Relaxed structures: Im-3m Li(110) on F-43m BeSe(110)

9 cells of Li(110) on 4 of BeSe(110), with [1-11] along [1-1-1]; the film is strained by −1.1% and −1.1% in the plane and +0.6% along its normal. The learned potential PET-MAD placed the film on the substrate, for up to three pairs of terminations. DFT then relaxed up to 6 Å on each side of the interface, with the rest of the substrate held and the rest of the film rigid, and the same atoms of each slab alone.

The interface (Be40Li45Se40), relaxed in r2SCAN+rVV10:
125
Lattice="7.291 5.1555 0 -7.291 5.1555 0 0 0 43.2" pbc="T T F"
Se 0.002 1.208 7.588
Se -3.643 6.363 7.588
Se 0.002 6.363 7.588
Se 3.648 6.363 7.588
Be -1.821 2.209 8.136
Be 1.825 2.209 8.136
Be -1.821 7.365 8.136
Be 1.825 7.365 8.136
Be 0.003 0.011 9.466
Se -5.467 3.871 9.528
Se -1.821 3.871 9.528
Se 1.824 3.871 9.528
Se 5.47 3.871 9.528
Be -3.643 5.167 9.466
Be 0.003 5.167 9.466
Be 3.648 5.167 9.466
Se 0.001 1.28 11.335
Se -3.645 6.436 11.335
Se 0.001 6.436 11.335
Se 3.646 6.436 11.335
Be -1.821 2.573 11.357
Be 1.824 2.573 11.357
Be -1.821 7.729 11.357
Be 1.824 7.729 11.357
Be 0 0 13.157
Se -5.468 3.867 13.157
Se -1.823 3.867 13.157
Se 1.823 3.867 13.157
Se 5.468 3.867 13.157
Be -3.646 5.155 13.157
Be 0 5.155 13.157
Be 3.645 5.155 13.157
Se 0 1.289 14.979
Be -1.823 2.578 14.979
Be 1.823 2.578 14.979
Se -3.646 6.444 14.979
Se 0 6.444 14.979
Se 3.645 6.444 14.979
Be -1.823 7.733 14.979
Be 1.823 7.733 14.979
Be 0 0 16.802
Se -5.468 3.867 16.802
Se -1.823 3.867 16.802
Se 1.823 3.867 16.802
Se 5.468 3.867 16.802
Be -3.646 5.155 16.802
Be 0 5.155 16.802
Be 3.645 5.155 16.802
Se 0 1.289 18.625
Be -1.823 2.578 18.625
Be 1.823 2.578 18.625
Se -3.646 6.444 18.625
Se 0 6.444 18.625
Se 3.645 6.444 18.625
Be -1.823 7.733 18.625
Be 1.823 7.733 18.625
Be 0.001 0.004 20.449
Se -5.471 3.878 20.431
Se -1.814 3.872 20.436
Se 1.828 3.864 20.446
Be -3.641 5.154 20.447
Be 0.005 5.156 20.446
Be 3.647 5.15 20.434
Se -1.821 9.021 20.441
Be -1.801 2.55 22.214
Se 3.643 6.47 22.227
Be 1.818 7.733 22.215
Se 0.023 1.28 22.289
Be 1.84 2.567 22.252
Se -3.635 6.427 22.307
Se -0.008 6.447 22.288
Be -1.827 7.744 22.256
Se -1.794 3.78 24.079
Se 1.849 3.889 24.085
Se 5.426 3.935 24.061
Be -3.626 5.098 24.128
Be -0.037 5.117 24.082
Be 3.629 5.311 24.108
Se 1.813 8.951 24.091
Be 0.02 0.037 24.163
Li 1.568 6.745 25.318
Li -3.548 7.483 25.27
Li 0.168 2.637 25.608
Li -3.489 2.866 25.716
Li 5.431 5.682 25.98
Li -0.673 8.184 26.027
Li -1.773 5.237 26.107
Li -5.487 5.292 26.096
Li 2.658 4.654 26.385
Li 0.663 5.29 28.203
Li -0.101 0.646 28.283
Li 3.44 6.761 28.341
Li 2.219 2.489 28.425
Li -4.044 4.725 28.441
Li -1.342 3.22 28.482
Li -1.948 6.664 28.471
Li 0.707 8.205 28.523
Li 4.723 4.239 28.565
Li 0.538 2.987 30.846
Li -2.702 4.133 30.846
Li 2.968 4.706 30.846
Li -5.943 5.279 30.846
Li -0.272 5.851 30.846
Li 5.399 6.424 30.846
Li -3.513 6.997 30.846
Li 2.158 7.57 30.846
Li -1.082 8.716 30.846
Li -0.276 0.689 33.273
Li 2.154 2.407 33.273
Li -1.086 3.553 33.273
Li 4.585 4.126 33.273
Li -4.327 4.699 33.273
Li 1.344 5.271 33.273
Li -1.896 6.417 33.273
Li 3.775 6.99 33.273
Li 0.534 8.136 33.273
Li 0.53 2.989 35.645
Li -2.711 4.134 35.645
Li 2.96 4.707 35.645
Li -5.951 5.28 35.645
Li -0.281 5.853 35.645
Li 5.39 6.426 35.645
Li -3.521 6.999 35.645
Li 2.15 7.571 35.645
Li -1.091 8.717 35.645

The strained slab of Im-3m Li(110) alone (Li45), relaxed in r2SCAN+rVV10:
45
Lattice="7.291 5.1555 0 -7.291 5.1555 0 0 0 23.04" pbc="T T F"
Li 0.563 2.981 6.724
Li -2.677 4.127 6.724
Li 2.993 4.7 6.724
Li -5.918 5.273 6.724
Li -0.247 5.845 6.724
Li 5.424 6.418 6.724
Li -3.487 6.991 6.724
Li 2.183 7.564 6.724
Li -1.057 8.71 6.724
Li -0.241 0.684 9.095
Li 2.189 2.403 9.095
Li -1.051 3.548 9.095
Li 4.619 4.121 9.095
Li -4.292 4.694 9.095
Li 1.379 5.267 9.095
Li -1.862 6.412 9.095
Li 3.809 6.985 9.095
Li 0.569 8.131 9.095
Li 0.572 2.979 11.517
Li -2.669 4.124 11.517
Li 3.002 4.697 11.517
Li -5.909 5.27 11.517
Li -0.238 5.843 11.517
Li 5.432 6.416 11.517
Li -3.479 6.989 11.517
Li 2.192 7.561 11.517
Li -1.048 8.707 11.517
Li -0.242 0.68 13.943
Li 2.188 2.399 13.943
Li -1.052 3.544 13.943
Li 4.618 4.117 13.943
Li -4.293 4.69 13.943
Li 1.378 5.263 13.943
Li -1.863 6.409 13.943
Li 3.808 6.981 13.943
Li 0.568 8.127 13.943
Li 0.563 2.98 16.316
Li -2.677 4.126 16.316
Li 2.994 4.699 16.316
Li -5.918 5.272 16.316
Li -0.247 5.844 16.316
Li 5.424 6.417 16.316
Li -3.487 6.99 16.316
Li 2.183 7.563 16.316
Li -1.057 8.709 16.316
